Relaxed crystal structures

Li2CdSnGe (Imma), relaxed in r2SCAN:
{"group": "Imma", "cell": {"a": 4.49, "b": 4.678, "c": 19.521}, "sites": [["Li", "4e", 0, 0.25, 0.5422], ["Li", "4e", 0, 0.25, 0.1983], ["Cd", "4e", 0, 0.25, 0.3842], ["Ge", "4e", 0, 0.25, 0.0371], ["Sn", "4e", 0, 0.25, 0.7014]]}

Li2AgSnGe (Imma), no spin, relaxed in r2SCAN:
{"group": "Imma", "cell": {"a": 4.403, "b": 4.373, "c": 19.755}, "sites": [["Li", "4e", 0, 0.25, 0.5428], ["Li", "4e", 0, 0.25, 0.1927], ["Ag", "4e", 0, 0.25, 0.3859], ["Ge", "4e", 0, 0.25, 0.0402], ["Sn", "4e", 0, 0.25, 0.7016]]}

NaLiHgGe (Pnma), relaxed in r2SCAN:
{"group": "Pnma", "cell": {"a": 8.978, "b": 4.559, "c": 8.202}, "sites": [["Li", "4c", 0.5861, 0.25, 0.0482], ["Na", "4c", 0.9321, 0.25, 0.1139], ["Hg", "4c", 0.266, 0.25, 0.7379], ["Ge", "4c", 0.2688, 0.25, 0.0633]]}

NaLiCdGe (Pnma), relaxed in r2SCAN:
{"group": "Pnma", "cell": {"a": 8.957, "b": 4.562, "c": 8.235}, "sites": [["Li", "4c", 0.5846, 0.25, 0.0449], ["Na", "4c", 0.933, 0.25, 0.1135], ["Cd", "4c", 0.2683, 0.25, 0.7389], ["Ge", "4c", 0.2706, 0.25, 0.0653]]}

Li2SrIn2Ge2 (R-3m), relaxed in r2SCAN:
{"group": "R-3m", "cell": {"a": 4.522, "c": 26.227}, "sites": [["Sr", "3a", 0, 0, 0], ["Li", "6c", 0, 0, 0.1507], ["In", "6c", 0, 0, 0.443], ["Ge", "6c", 0, 0, 0.2588]]}

NaLiInGe (P-3m1), relaxed in r2SCAN:
{"group": "P-3m1", "cell": {"a": 4.614, "c": 9.422}, "sites": [["Na", "2d", "1/3", "2/3", 0.5996], ["Li", "2d", "1/3", "2/3", 0.9597], ["In", "2c", 0, 0, 0.1582], ["Ge", "2d", "1/3", "2/3", 0.2559]]}

NaLiGaGe (P-3m1), relaxed in r2SCAN:
{"group": "P-3m1", "cell": {"a": 4.314, "c": 9.518}, "sites": [["Na", "2d", "1/3", "2/3", 0.6071], ["Li", "2d", "1/3", "2/3", 0.947], ["Ga", "2c", 0, 0, 0.1389], ["Ge", "2d", "1/3", "2/3", 0.2343]]}

Li2BaGa2Ge2 (R-3m), relaxed in r2SCAN:
{"group": "R-3m", "cell": {"a": 4.33, "c": 26.547}, "sites": [["Ba", "3a", 0, 0, 0], ["Li", "6c", 0, 0, 0.1469], ["Ga", "6c", 0, 0, 0.45], ["Ge", "6c", 0, 0, 0.2497]]}

Li2GaGe (P-3m1), relaxed in PBEsol:
{"group": "P-3m1", "cell": {"a": 4.251, "c": 8.324}, "sites": [["Li", "2d", "1/3", "2/3", 0.5952], ["Li", "2d", "1/3", "2/3", 0.9423], ["Ga", "2c", 0, 0, 0.1597], ["Ge", "2d", "1/3", "2/3", 0.2688]]}

Li4SrIn4Ge4 (P-3m1), relaxed in r2SCAN:
{"group": "P-3m1", "cell": {"a": 4.497, "c": 16.311}, "sites": [["Sr", "1a", 0, 0, 0], ["Li", "2d", "1/3", "2/3", 0.7191], ["Li", "2d", "1/3", "2/3", 0.5248], ["In", "2d", "1/3", "2/3", 0.1719], ["In", "2c", 0, 0, 0.4075], ["Ge", "2d", "1/3", "2/3", 0.8788], ["Ge", "2d", "1/3", "2/3", 0.3504]]}

Li6SrIn6Ge6 (R-3m), no spin, relaxed in r2SCAN:
{"group": "R-3m", "cell": {"a": 4.494, "c": 70.996}, "sites": [["Sr", "3a", 0, 0, 0], ["Li", "6c", 0, 0, 0.3982], ["Li", "6c", 0, 0, 0.2165], ["Li", "6c", 0, 0, 0.1722], ["In", "6c", 0, 0, 0.2937], ["In", "6c", 0, 0, 0.0917], ["In", "6c", 0, 0, 0.4787], ["Ge", "6c", 0, 0, 0.361], ["Ge", "6c", 0, 0, 0.2536], ["Ge", "6c", 0, 0, 0.1325]]}

NaLiAlGe (P-3m1), relaxed in r2SCAN:
{"group": "P-3m1", "cell": {"a": 4.354, "c": 9.427}, "sites": [["Na", "2d", "1/3", "2/3", 0.6044], ["Li", "2d", "1/3", "2/3", 0.9522], ["Al", "2c", 0, 0, 0.1462], ["Ge", "2d", "1/3", "2/3", 0.2362]]}
